Relaxed structures: F-43m GaP(111)B on P-3m1 HfSe2(0001)

4 cells of GaP(111)B on 4 of HfSe2(0001), with [1-10] along [11-20]; the film is strained by −2.3% and −2.3% in the plane and +1.2% along its normal. The learned potential PET-MAD placed the film on the substrate, for up to three pairs of terminations. DFT then relaxed up to 6 Å on each side of the interface, with the rest of the substrate held and the rest of the film rigid, and the same atoms of each slab alone.

The interface (32 Ga, 16 Hf, 32 P and 32 Se atoms), relaxed in r2SCAN+rVV10:
112
Lattice="7.5095 0 0 -3.7548 6.5034 0 0 0 61.44" pbc="T T F"
Se 1.875 1.083 6.887
Se 5.63 1.083 6.887
Se -0.002 4.334 6.887
Se 3.752 4.334 6.887
Hf 1.873 3.245 8.441
Hf 5.628 3.245 8.441
Hf -0.004 6.497 8.441
Hf 3.751 6.497 8.441
Se -0.002 2.17 9.992
Se 3.753 2.17 9.992
Se -1.879 5.422 9.992
Se 1.876 5.422 9.992
Se 1.877 1.084 13.098
Se 5.632 1.084 13.098
Se 0 4.336 13.098
Se 3.755 4.336 13.098
Hf 0 0 14.653
Hf 3.755 0 14.653
Hf -1.877 3.252 14.653
Hf 1.877 3.252 14.653
Se 0 2.168 16.208
Se 3.755 2.168 16.208
Se -1.877 5.419 16.208
Se 1.877 5.419 16.208
Se 1.877 1.084 19.288
Se 5.632 1.084 19.288
Se 0 4.336 19.288
Se 3.755 4.336 19.288
Hf 0 0 20.843
Hf 3.755 0 20.843
Hf -1.877 3.252 20.843
Hf 1.877 3.252 20.843
Se 0 2.168 22.398
Se 3.755 2.168 22.398
Se -1.877 5.419 22.398
Se 1.877 5.419 22.398
Se 3.772 4.353 25.398
Se 1.894 1.101 25.479
Se 5.652 1.103 25.481
Se 0.016 4.35 25.479
Hf 3.768 0.019 27.046
Hf 1.94 3.299 26.991
Hf 5.596 3.3 26.992
Hf 3.769 6.465 26.994
Se 0.015 2.188 28.506
Se 3.767 2.203 28.597
Se -1.878 5.432 28.598
Se 1.904 5.431 28.595
Ga 0.046 2.209 30.951
P 3.801 4.382 31.986
P 1.811 1.195 32.176
P 5.797 1.197 32.184
P 0.047 4.243 32.178
Ga 3.801 0.045 32.602
Ga 2.039 3.369 33.101
Ga 5.556 3.369 33.097
Ga 3.797 6.414 33.103
P 3.808 0.043 35.148
P 0.054 0.031 35.422
P -1.836 3.303 35.418
P 1.942 3.302 35.421
Ga 0.049 2.215 36.18
Ga 3.806 2.167 36.169
Ga -1.787 5.488 36.17
Ga 1.887 5.489 36.17
P 0.055 2.211 38.53
P 3.81 2.211 38.53
P -1.822 5.463 38.53
P 1.933 5.463 38.53
Ga 1.933 1.127 39.352
Ga 5.687 1.127 39.352
Ga 0.055 4.379 39.352
Ga 3.81 4.379 39.352
P 1.933 1.127 41.704
P 5.687 1.127 41.704
P 0.055 4.379 41.704
P 3.81 4.379 41.704
Ga 0.055 0.043 42.526
Ga 3.81 0.043 42.526
Ga -1.822 3.295 42.526
Ga 1.933 3.295 42.526
P 0.055 0.043 44.878
P 3.81 0.043 44.878
P -1.822 3.295 44.878
P 1.933 3.295 44.878
Ga 0.055 2.211 45.7
Ga 3.81 2.211 45.7
Ga -1.822 5.463 45.7
Ga 1.933 5.463 45.7
P 0.055 2.211 48.052
P 3.81 2.211 48.052
P -1.822 5.463 48.052
P 1.933 5.463 48.052
Ga 1.933 1.127 48.874
Ga 5.687 1.127 48.874
Ga 0.055 4.379 48.874
Ga 3.81 4.379 48.874
P 1.932 1.115 51.209
P 5.688 1.128 51.235
P 0.047 4.386 51.209
P 3.822 4.386 51.209
Ga 1.936 3.297 51.976
Ga 0.066 0.04 52.079
Ga 3.801 0.041 52.08
Ga -1.819 3.307 52.078
P 1.931 3.297 54.381
P -1.824 3.581 54.462
P -3.454 6.405 54.465
P -0.194 6.406 54.465
Ga -0.081 2.136 54.578
Ga 3.946 2.134 54.577
Ga 1.931 5.622 54.575

The strained slab of F-43m GaP(111)B alone (32 Ga and 32 P atoms), relaxed in r2SCAN+rVV10:
64
Lattice="7.5095 0 0 -3.7548 6.5034 0 0 0 38.4" pbc="T T F"
Ga 0.057 2.222 7.418
P 3.814 4.387 8.377
P 1.835 1.194 8.615
P 5.792 1.194 8.618
P 0.059 4.272 8.619
Ga 3.813 0.053 9.066
Ga -1.952 3.381 9.5
Ga 2.07 3.379 9.499
Ga -3.696 6.401 9.498
P 3.816 0.05 11.574
P 0.061 0.042 11.821
P -1.824 3.306 11.822
P 1.945 3.305 11.821
Ga 0.061 2.217 12.586
Ga 3.816 2.178 12.574
Ga -1.783 5.489 12.574
Ga 1.905 5.488 12.574
P 0.062 2.215 14.93
P 3.817 2.215 14.93
P -1.815 5.466 14.93
P 1.94 5.466 14.93
Ga 1.94 1.131 15.752
Ga 5.695 1.131 15.752
Ga 0.063 4.383 15.752
Ga 3.817 4.383 15.752
P 1.94 1.131 18.104
P 5.695 1.131 18.104
P 0.062 4.382 18.104
P 3.817 4.382 18.104
Ga 0.063 0.047 18.926
Ga 3.817 0.047 18.926
Ga -1.815 3.299 18.926
Ga 1.94 3.299 18.926
P 0.062 0.047 21.278
P 3.817 0.047 21.278
P -1.815 3.298 21.278
P 1.94 3.298 21.278
Ga 0.063 2.215 22.1
Ga 3.817 2.215 22.1
Ga -1.815 5.466 22.1
Ga 1.94 5.466 22.1
P 0.062 2.215 24.452
P 3.817 2.215 24.452
P -1.815 5.466 24.452
P 1.94 5.466 24.452
Ga 1.94 1.131 25.274
Ga 5.695 1.131 25.274
Ga 0.063 4.383 25.274
Ga 3.817 4.383 25.274
P 1.939 1.119 27.609
P 5.695 1.132 27.635
P 0.054 4.39 27.609
P 3.829 4.39 27.609
Ga 1.943 3.3 28.376
Ga 0.073 0.043 28.479
Ga 3.808 0.044 28.48
Ga -1.812 3.311 28.478
P 1.939 3.301 30.781
P -1.817 3.585 30.862
P -3.446 6.409 30.864
P -0.186 6.41 30.864
Ga -0.073 2.139 30.978
Ga 3.953 2.137 30.977
Ga 1.938 5.626 30.975

The interface (32 Ga, 16 Hf, 32 P and 32 Se atoms), relaxed in r2SCAN+rVV10:
112
Lattice="7.5095 0 0 -3.7548 6.5034 0 0 0 64" pbc="T T F"
Se 1.875 1.083 7.119
Se 5.63 1.083 7.119
Se -0.002 4.334 7.119
Se 3.752 4.334 7.119
Hf 1.873 3.245 8.674
Hf 5.628 3.245 8.674
Hf -0.004 6.497 8.674
Hf 3.751 6.497 8.674
Se -0.002 2.17 10.224
Se 3.753 2.17 10.224
Se -1.879 5.422 10.224
Se 1.876 5.422 10.224
Se 1.877 1.084 13.331
Se 5.632 1.084 13.331
Se 0 4.336 13.331
Se 3.755 4.336 13.331
Hf 0 0 14.886
Hf 3.755 0 14.886
Hf -1.877 3.252 14.886
Hf 1.877 3.252 14.886
Se 0 2.168 16.441
Se 3.755 2.168 16.441
Se -1.877 5.419 16.441
Se 1.877 5.419 16.441
Se 1.877 1.084 19.521
Se 5.632 1.084 19.521
Se 0 4.336 19.521
Se 3.755 4.336 19.521
Hf 0 0 21.076
Hf 3.755 0 21.076
Hf -1.877 3.252 21.076
Hf 1.877 3.252 21.076
Se 0 2.168 22.631
Se 3.755 2.168 22.631
Se -1.877 5.419 22.631
Se 1.877 5.419 22.631
Se 1.876 1.091 25.717
Se 5.63 1.091 25.717
Se -0.001 4.343 25.717
Se 3.753 4.343 25.721
Hf -0.002 0.01 27.275
Hf 3.753 0.007 27.274
Hf -1.877 3.258 27.274
Hf 1.873 3.258 27.275
Se -0.002 2.176 28.833
Se 3.753 2.175 28.833
Se -1.879 5.427 28.833
Se 1.876 5.427 28.833
P 1.958 3.306 31.938
P 5.577 3.307 31.938
P 3.769 6.441 31.938
Ga 1.512 1.318 32.962
Ga 6.025 1.318 32.961
Ga 0.013 3.914 32.961
Ga 3.767 4.351 32.982
P 1.921 1.082 35.263
P 5.613 1.083 35.262
P 0.012 4.388 35.262
P 3.767 4.352 35.31
Ga 0.012 2.184 36.072
Ga 3.767 2.199 36.101
Ga -1.878 5.429 36.101
Ga 1.902 5.429 36.101
P 0.011 2.185 38.444
P 3.765 2.185 38.444
P -1.867 5.436 38.444
P 1.888 5.436 38.444
Ga 0.011 0.017 39.266
Ga 3.765 0.017 39.266
Ga -1.867 3.269 39.266
Ga 1.888 3.269 39.266
P 0.011 0.017 41.618
P 3.765 0.017 41.618
P -1.867 3.269 41.618
P 1.888 3.269 41.618
Ga 1.888 1.101 42.44
Ga 5.643 1.101 42.44
Ga 0.01 4.353 42.44
Ga 3.765 4.353 42.44
P 1.888 1.101 44.792
P 5.643 1.101 44.792
P 0.011 4.353 44.792
P 3.765 4.353 44.792
Ga 0.011 2.185 45.614
Ga 3.765 2.185 45.614
Ga -1.867 5.437 45.614
Ga 1.888 5.437 45.614
P 0.011 2.185 47.966
P 3.765 2.185 47.966
P -1.867 5.436 47.966
P 1.888 5.436 47.966
Ga 0.011 0.017 48.788
Ga 3.765 0.017 48.788
Ga -1.867 3.269 48.788
Ga 1.888 3.269 48.788
P 3.703 0.055 51.15
P 1.888 3.199 51.15
P -1.867 3.271 51.095
P 0.07 0.052 51.151
Ga 5.641 1.088 51.84
Ga 0.025 4.363 51.837
Ga 3.752 4.362 51.843
Ga 1.885 1.103 52.269
P 5.642 1.145 54.167
P -0.027 4.332 54.165
P 3.794 4.337 54.17
Ga 1.881 5.441 54.507
P 1.887 1.099 54.835
Ga -0.196 2.306 55.325
Ga 3.969 2.307 55.326
Ga -1.869 5.197 55.322
P -1.868 3.271 56.874

The strained slab of F-43m GaP(111)B alone (32 Ga and 32 P atoms), relaxed in r2SCAN+rVV10:
64
Lattice="7.5095 0 0 -3.7548 6.5034 0 0 0 38.4" pbc="T T F"
P 1.956 3.31 6.752
P 5.571 3.311 6.752
P 3.764 6.442 6.75
Ga 1.506 1.322 7.778
Ga 6.022 1.322 7.777
Ga 0.009 3.916 7.777
Ga 3.763 4.355 7.806
P 1.917 1.086 10.082
P 5.608 1.086 10.082
P 0.007 4.393 10.082
P 3.762 4.356 10.134
Ga 0.007 2.188 10.892
Ga 3.762 2.203 10.923
Ga -1.884 5.432 10.923
Ga 1.898 5.432 10.923
P 0.005 2.189 13.266
P 3.759 2.189 13.266
P -1.873 5.441 13.266
P 1.882 5.441 13.266
Ga 0.005 0.022 14.088
Ga 3.759 0.022 14.088
Ga -1.873 3.273 14.088
Ga 1.882 3.273 14.088
P 0.005 0.022 16.44
P 3.759 0.022 16.44
P -1.873 3.273 16.44
P 1.882 3.273 16.44
Ga 1.882 1.106 17.262
Ga 5.637 1.106 17.262
Ga 0.005 4.357 17.262
Ga 3.759 4.357 17.262
P 1.882 1.106 19.614
P 5.637 1.106 19.614
P 0.005 4.357 19.614
P 3.759 4.357 19.614
Ga 0.005 2.19 20.436
Ga 3.759 2.19 20.436
Ga -1.873 5.441 20.436
Ga 1.882 5.441 20.436
P 0.005 2.189 22.788
P 3.759 2.189 22.788
P -1.873 5.441 22.788
P 1.882 5.441 22.788
Ga 0.005 0.022 23.61
Ga 3.759 0.022 23.61
Ga -1.873 3.273 23.61
Ga 1.882 3.273 23.61
P -1.873 3.275 25.917
P 0.064 0.057 25.973
P 3.697 0.059 25.972
P 1.883 3.203 25.972
Ga 5.635 1.093 26.662
Ga 0.019 4.368 26.66
Ga 3.746 4.366 26.665
Ga 1.879 1.107 27.091
P 5.636 1.149 28.99
P -0.033 4.337 28.987
P 3.788 4.341 28.993
Ga 1.875 5.446 29.329
P 1.881 1.104 29.657
Ga -0.202 2.31 30.147
Ga 3.963 2.312 30.149
Ga -1.875 5.202 30.145
P -1.874 3.275 31.696
